Relaxed structures: P-3m1 La2O3(0001) on Fm-3m SrTe(100)

5 cells of La2O3(0001) on 3 of SrTe(100), with [1-100] along [001]; the film is strained by +2.1% and −1.7% in the plane and −0.1% along its normal. The learned potential PET-MAD placed the film on the substrate, for up to three pairs of terminations. DFT then relaxed up to 6 Å on each side of the interface, with the rest of the substrate held and the rest of the film rigid, and the same atoms of each slab alone.

The interface (30 La, 45 O, 18 Sr and 18 Te atoms), relaxed in r2SCAN+rVV10:
111
Lattice="4.723 4.723 0 -9.446 4.723 0 0 0 50.4" pbc="T T F"
Te 0.004 0.004 7.261
Te -4.719 4.727 7.261
Te 0.004 4.727 7.261
Sr -2.355 2.364 7.388
Sr -7.078 7.087 7.388
Sr -2.355 7.087 7.388
Te -2.358 2.365 10.646
Te 2.365 2.365 10.646
Sr -9.439 4.728 10.603
Sr -4.716 4.728 10.603
Sr 0.007 4.728 10.603
Te -2.358 7.089 10.646
Te 0 0 13.953
Sr -2.361 2.361 13.953
Sr 2.361 2.361 13.953
Te -4.723 4.723 13.953
Te 0 4.723 13.953
Sr -2.361 7.085 13.953
Sr 0 0 17.293
Te -2.361 2.361 17.293
Te 2.361 2.361 17.293
Sr -4.723 4.723 17.293
Sr 0 4.723 17.293
Te -2.361 7.085 17.293
Sr -2.347 7.089 20.549
Te -4.708 4.728 20.583
Te 0.004 4.694 20.625
Te 4.704 4.716 20.627
Sr -2.368 2.341 20.677
Sr -7.095 7.068 20.678
Te -2.31 7.114 23.762
Sr -4.672 4.751 23.895
Sr -0.136 4.781 23.962
Sr -4.644 9.287 23.965
Te -2.341 2.273 24.196
Te 2.293 2.36 24.204
O -4.66 4.75 26.303
O -0.705 5.331 26.285
O -4.086 8.708 26.284
La -6.249 3.156 27.11
La -2.466 4.148 27.256
La -5.257 6.943 27.259
La 0.431 1.206 27.472
La 1.245 5.111 27.465
O -1.789 1.971 27.707
O 2.016 2.895 27.712
O -3.076 6.329 28.523
O -4.435 2.652 28.587
O -6.755 4.968 28.589
O -0.315 3.992 28.935
O 4.034 4.368 28.941
La -1.581 2.124 30.274
La 2.169 3.099 30.275
La -4.599 4.803 30.299
La -0.778 5.835 30.342
La -3.567 8.625 30.343
O 0.578 1.463 30.887
O 1.505 5.258 30.886
O -2.431 4.205 30.953
O -5.197 6.97 30.954
O -6.128 3.273 31.07
O -1.664 2.07 32.776
O 2.114 3.014 32.776
O -4.498 4.903 32.776
O -0.72 5.848 32.776
O -3.554 8.682 32.776
La 0.509 1.409 33.431
La -6.103 3.299 33.431
La -2.324 4.243 33.431
La 1.454 5.188 33.431
La -5.158 7.077 33.431
O -3.878 2.686 34.922
O -0.1 3.631 34.922
O 3.679 4.575 34.922
O -6.712 5.52 34.922
O -2.933 6.464 34.922
La -1.651 2.082 36.412
La 2.127 3.027 36.412
La -4.485 4.916 36.412
La -0.707 5.86 36.412
La -3.541 8.694 36.412
O 0.521 1.421 37.068
O -6.091 3.31 37.068
O -2.312 4.255 37.068
O 1.466 5.199 37.068
O -5.146 7.089 37.068
O -1.643 2.089 38.832
O 2.135 3.034 38.832
O -4.477 4.923 38.832
O -0.698 5.867 38.832
O -3.532 8.701 38.832
La 0.527 1.429 39.503
La -6.085 3.318 39.503
La -2.307 4.263 39.503
La 1.472 5.207 39.503
La -5.141 7.096 39.503
O -3.832 2.728 40.997
O -0.054 3.672 40.997
O 3.725 4.617 40.997
O -6.666 5.561 40.997
O -2.888 6.506 40.997
La -1.554 2.184 42.538
La 2.224 3.128 42.538
La -4.388 5.018 42.538
La -0.61 5.962 42.538
La -3.443 8.796 42.538
O 0.62 1.52 43.16
O -5.993 3.409 43.16
O -2.214 4.353 43.16
O 1.564 5.298 43.16
O -5.048 7.187 43.16

The strained slab of P-3m1 La2O3(0001) alone (30 La and 45 O atoms), relaxed in r2SCAN+rVV10:
75
Lattice="4.723 4.723 0 -9.446 4.723 0 0 0 30.24" pbc="T T F"
O -1.746 1.973 6.933
O 2.032 2.918 6.933
O -4.58 4.807 6.933
O -0.802 5.752 6.933
O -3.636 8.586 6.933
La 0.429 1.314 7.535
La -6.184 3.204 7.535
La -2.405 4.148 7.535
La 1.373 5.093 7.535
La -5.239 6.982 7.535
O -3.911 2.643 9.047
O -0.133 3.587 9.047
O 3.646 4.532 9.047
O -6.745 5.476 9.047
O -2.966 6.421 9.047
La -1.668 2.052 10.532
La 2.11 2.996 10.532
La -4.502 4.885 10.532
La -0.724 5.83 10.532
La -3.558 8.664 10.532
O 0.507 1.394 11.188
O -6.105 3.283 11.188
O -2.326 4.227 11.188
O 1.452 5.172 11.188
O -5.16 7.061 11.188
O -1.656 2.063 12.975
O 2.122 3.008 12.975
O -4.49 4.897 12.975
O -0.712 5.842 12.975
O -3.546 8.676 12.975
La 0.517 1.403 13.629
La -6.095 3.293 13.629
La -2.316 4.237 13.629
La 1.462 5.182 13.629
La -5.15 7.071 13.629
O -3.87 2.68 15.12
O -0.092 3.624 15.12
O 3.687 4.569 15.12
O -6.704 5.514 15.12
O -2.925 6.458 15.12
La -1.643 2.076 16.61
La 2.135 3.021 16.61
La -4.477 4.91 16.61
La -0.699 5.854 16.61
La -3.533 8.688 16.61
O 0.529 1.415 17.266
O -6.083 3.304 17.266
O -2.304 4.249 17.266
O 1.474 5.193 17.266
O -5.138 7.083 17.266
O -1.635 2.083 19.031
O 2.143 3.028 19.031
O -4.469 4.917 19.031
O -0.69 5.861 19.031
O -3.524 8.695 19.031
La 0.535 1.423 19.701
La -6.077 3.312 19.701
La -2.299 4.256 19.701
La 1.48 5.201 19.701
La -5.133 7.09 19.701
O -3.824 2.721 21.195
O -0.046 3.666 21.195
O 3.733 4.611 21.195
O -6.658 5.555 21.195
O -2.88 6.5 21.195
La -1.546 2.178 22.737
La 2.232 3.122 22.737
La -4.38 5.011 22.737
La -0.602 5.956 22.737
La -3.436 8.79 22.737
O 0.627 1.514 23.358
O -5.985 3.403 23.358
O -2.206 4.347 23.358
O 1.572 5.292 23.358
O -5.04 7.181 23.358
